Relaxed structures from a DFT study of Ni substituting for Al at the asymmetric 52.2° grain boundary (3 -4 0)/(2 -11 10) (Σ75) in CsCl-type NiAl

They can include metastable forms and reference structures, such as a clean host or a free molecule. Learned potentials proposed many of the starting structures, and made any amorphous part.

A form of the boundary (Al141Ni173), relaxed in r2SCAN:
314
Lattice="8.5913 0 -0.0045 -2.8638 14.3188 0.0072 -0.4108 0.0571 30.0894" pbc="T T T"
Al 0 0 0
Al 2.882 -0.001 0.002
Ni -1.412 12.314 0.246
Ni 1.428 12.291 0.233
Ni 4.283 12.313 0.228
Al 2.865 10.315 0.646
Al 5.719 10.324 0.619
Al 0.009 10.32 0.669
Ni -1.435 8.325 0.941
Ni 1.421 8.306 0.936
Ni 4.299 8.324 0.911
Al -0.011 6.285 1.091
Al 2.855 6.291 1.083
Al 5.73 6.295 1.083
Ni 7.135 4.275 1.343
Ni 1.441 4.274 1.369
Ni 4.297 4.293 1.36
Al 0.002 2.292 1.753
Al 2.873 2.288 1.769
Al 5.722 2.287 1.775
Ni 1.444 0.283 1.994
Ni 4.32 0.282 2.027
Ni 7.15 0.291 2.002
Al 2.861 12.588 2.232
Al 5.739 12.584 2.222
Al 0.029 12.585 2.278
Ni -1.47 10.61 2.665
Ni 1.473 10.6 2.736
Ni 4.294 10.611 2.691
Al -0.002 8.617 2.944
Al 2.852 8.607 2.902
Al 5.716 8.634 2.92
Ni 4.278 6.586 3.034
Ni 1.409 6.566 3.076
Ni 7.152 6.593 3.063
Al -0.044 4.561 3.336
Al 5.694 4.55 3.368
Al 2.909 4.556 3.37
Ni 1.452 2.577 3.843
Ni 7.161 2.569 3.811
Ni 4.284 2.548 3.864
Al 2.87 0.538 3.979
Al 0.018 0.589 3.985
Al 5.778 0.532 4.086
Ni 4.344 12.905 4.088
Ni 1.513 12.797 4.248
Ni -1.469 12.873 4.192
Al -0.118 10.867 4.655
Ni 5.687 10.886 4.767
Ni 4.288 8.772 4.873
Ni -1.519 8.913 4.941
Al 3.164 10.927 4.929
Al 5.677 6.797 5.014
Al 2.82 6.878 5.048
Ni 1.473 8.97 4.961
Al -0.042 6.914 5.105
Ni 1.438 4.838 5.167
Ni 7.079 4.866 5.256
Ni 4.299 4.772 5.455
Ni 4.275 0.813 5.916
Al 5.765 2.809 5.878
Al -0.001 3.001 5.921
Ni 1.423 0.741 5.961
Ni 7.354 0.893 6.035
Al 2.854 2.75 6.07
Al 5.641 12.898 6.131
Al 0.05 13.14 6.098
Ni 3.054 13.219 6.151
Ni 1.412 11.125 6.475
Ni -1.394 11.138 6.831
Ni 4.256 7.052 6.934
Ni 6.882 7.43 6.93
Ni -0.058 5.451 7.047
Ni 1.451 7.353 7.007
Al -0.012 9.248 7.018
Al 5.389 9.437 6.968
Al 2.57 5.211 7.15
Ni 2.915 9.29 7.051
Al 5.975 5.127 7.492
Ni 3.928 11.517 7.49
Al 5.592 0.616 7.923
Ni 1.465 12.911 7.927
Ni 7.116 2.482 7.988
Ni -1.23 13.307 7.977
Ni 3.114 0.989 8.114
Ni 4.64 3.012 8.087
Ni 4.886 13.819 8.104
Al 0.718 1.407 8.165
Ni 2.311 3.395 8.671
Al 0.002 4.07 8.776
Ni 4.038 5.386 8.899
Al -0.762 6.816 8.946
Ni -1.677 9.352 8.949
Ni 5.48 7.416 8.999
Al 3.038 7.757 8.954
Al 2.128 10.725 9.014
Ni 1.448 5.939 9.096
Ni -0.215 11.318 9.129
Ni 0.802 8.65 9.168
Ni 4.399 9.804 9.243
Al 5.813 11.809 9.175
Ni 3.183 12.931 9.686
Al 0.601 13.568 9.883
Al 7.335 0.641 10.088
Ni -1.822 14.193 10.094
Ni 4.933 1.254 10.181
Al 6.421 3.219 10.225
Al 2.589 1.785 10.352
Ni 0.25 2.49 10.459
Ni 4.112 3.737 10.59
Al 5.618 5.76 10.729
Ni -0.562 5.139 10.848
Al 1.839 4.428 10.855
Ni 3.246 6.391 10.993
Ni -1.504 7.755 11.047
Al 0.895 7.122 11.089
Al 4.721 8.369 11.104
Ni 2.389 9.09 11.103
Al -0.091 9.779 11.1
Ni 6.11 10.372 11.236
Al 3.747 11.11 11.299
Ni 1.354 11.762 11.384
Al -1.121 12.388 11.583
Ni 5.058 13.107 11.696
Al 2.632 13.858 11.864
Ni 3.059 0.174 12.087
Al 0.672 0.847 12.226
Ni 6.85 1.61 12.222
Al 4.494 2.261 12.417
Ni 6.038 4.195 12.525
Ni 2.115 2.785 12.573
Al -0.233 3.507 12.617
Ni 3.631 4.759 12.787
Ni 1.24 5.482 12.929
Al -1.119 6.175 12.927
Ni 5.083 6.771 12.909
Al 2.721 7.44 13.067
Ni 0.305 8.194 13.152
Al 6.523 8.8 13.177
Ni 4.128 9.47 13.205
Al 1.764 10.154 13.257
Ni -0.63 10.779 13.384
Al 5.568 11.456 13.465
Ni 3.187 12.158 13.533
Al 0.771 12.805 13.711
Ni -1.645 13.453 13.869
Al 4.545 14.191 13.957
Ni 5.007 0.559 14.085
Al 2.614 1.168 14.312
Ni 0.22 1.882 14.416
Al 6.424 2.568 14.465
Ni 4.016 3.171 14.652
Al 1.685 3.862 14.705
Al 5.46 5.163 14.739
Ni -0.708 4.549 14.773
Ni 3.098 5.836 14.935
Al 0.727 6.557 15.021
Ni 6.946 7.194 15.04
Al 4.574 7.831 15.068
Ni 2.203 8.552 15.154
Al -0.159 9.225 15.35
Ni 6.009 9.839 15.316
Al 3.616 10.526 15.385
Ni 1.285 11.217 15.437
Al -1.123 11.82 15.624
Ni 5.081 12.506 15.674
Al 2.687 13.22 15.778
Ni 0.294 13.829 16.004
Al 0.756 0.197 16.132
Ni 6.946 0.935 16.22
Al 4.53 1.583 16.378
Ni 2.114 2.23 16.557
Al -0.267 2.932 16.624
Ni 5.931 3.609 16.705
Al 3.537 4.233 16.832
Ni 1.173 4.918 16.884
Al -1.222 5.588 16.912
Ni 4.996 6.194 16.937
Al 2.58 6.948 17.022
Ni 0.218 7.617 17.18
Al 6.42 8.212 17.162
Ni 4.06 8.905 17.16
Ni 1.67 9.629 17.302
Al 5.533 10.881 17.472
Ni 3.186 11.603 17.516
Ni -0.737 10.193 17.564
Al 0.807 12.127 17.672
Ni -1.549 12.778 17.868
Al 4.629 13.541 17.864
Ni 2.241 14.214 18.002
Al 2.669 0.53 18.226
Ni 0.243 1.281 18.394
Al 6.422 2 18.507
Ni 3.947 2.626 18.705
Al 1.554 3.278 18.79
Ni -0.809 4.016 18.853
Al 5.392 4.609 18.989
Ni 2.912 5.297 18.986
Al 0.58 6.019 18.986
Ni 6.805 6.633 19.042
Al 4.406 7.266 19
Ni 2.054 7.997 19.096
Ni 5.863 9.249 19.241
Al 3.462 9.96 19.234
Al -0.317 8.628 19.36
Ni 1.189 10.651 19.499
Ni 5.051 11.897 19.63
Al 2.712 12.603 19.737
Al -1.12 11.169 19.864
Ni 0.368 13.134 19.909
Ni 7.123 0.195 19.996
Al -2.034 13.747 20.001
Al 4.7 0.82 20.206
Ni 2.118 1.457 20.403
Ni 0.901 4.584 20.846
Al -0.512 2.579 20.914
Ni 4.499 5.738 20.921
Ni 5.516 3.07 20.96
Ni 3.853 8.449 20.993
Al 3.173 3.663 21.075
Ni 6.977 5.035 21.14
Al 2.263 6.631 21.135
Ni -0.179 6.972 21.091
Al 6.063 7.572 21.143
Ni 1.263 9.002 21.191
Al 5.299 10.318 21.313
Ni 2.99 10.993 21.418
Al 4.583 12.981 21.924
Ni 0.415 0.569 21.986
Ni 0.661 11.376 22.003
Ni 2.187 13.399 21.976
Ni 6.531 1.081 22.112
Ni -1.815 11.906 22.101
Ni 3.835 1.477 22.163
Al -0.291 13.772 22.167
Ni 1.372 2.871 22.599
Al -0.674 9.261 22.598
Al 2.731 9.177 22.94
Ni 2.386 5.098 23.038
Ni 5.359 8.937 23.042
Al -0.088 4.951 23.121
Al 5.313 5.14 23.071
Ni 3.85 7.035 23.083
Ni -1.581 6.958 23.159
Ni 1.045 7.336 23.155
Ni 6.695 3.25 23.258
Ni 3.889 3.263 23.614
Ni 2.247 1.168 23.938
Al 5.251 1.248 23.991
Al -0.34 1.49 23.958
Al 2.447 11.637 24.019
Ni -2.053 13.495 24.054
Ni 3.878 13.647 24.128
Al 5.302 11.387 24.169
Al -0.464 11.579 24.211
Ni 1.026 13.575 24.173
Ni 1.002 9.616 24.634
Ni -1.778 9.522 24.833
Ni 3.863 9.55 24.922
Al 2.481 7.51 25.041
Al 5.343 7.474 24.985
Ni 3.828 5.418 25.128
Ni 6.82 5.475 25.148
Al -0.376 7.591 25.075
Al 2.137 3.461 25.16
Ni 1.013 5.616 25.217
Ni -0.386 3.502 25.322
Al 5.419 3.521 25.434
Ni 3.788 1.591 25.841
Ni 6.77 1.515 25.898
Ni 0.957 1.483 26.001
Al -0.478 13.856 26.004
Al 5.283 13.799 26.104
Al 2.431 13.85 26.11
Ni 1.017 11.84 26.225
Ni 3.849 11.811 26.246
Ni -1.86 11.819 26.278
Al -0.393 9.838 26.722
Al 2.392 9.832 26.719
Al 5.344 9.827 26.753
Ni -1.851 7.795 27.026
Ni 3.892 7.822 27.013
Al 5.303 5.771 27.145
Ni 1.023 7.802 27.055
Al -0.415 5.754 27.17
Al 2.449 5.781 27.187
Ni 1.007 3.777 27.398
Ni 3.828 3.788 27.353
Ni 6.771 3.778 27.425
Al 5.272 1.803 27.811
Al -0.438 1.804 27.867
Al 2.44 1.8 27.858
Ni -1.849 14.097 28.087
Ni 0.981 14.106 28.062
Ni 3.857 14.105 28.095
Al -0.422 12.101 28.314
Al 2.428 12.1 28.32
Al 5.299 12.096 28.336
Ni -1.834 10.113 28.746
Ni 1.004 10.095 28.73
Ni 3.86 10.114 28.721
Al -0.429 8.093 29.006
Al 2.446 8.097 29.006
Al 5.312 8.103 28.998
Ni 6.736 6.063 29.148
Ni 1.002 6.064 29.178
Ni 3.88 6.082 29.153
Al 2.436 4.073 29.443
Al 5.292 4.068 29.42
Al -0.418 4.064 29.47
Ni 6.713 2.074 29.844
Ni 1.018 2.075 29.861
Ni 3.873 2.097 29.856
Al 5.283 0.07 30.08
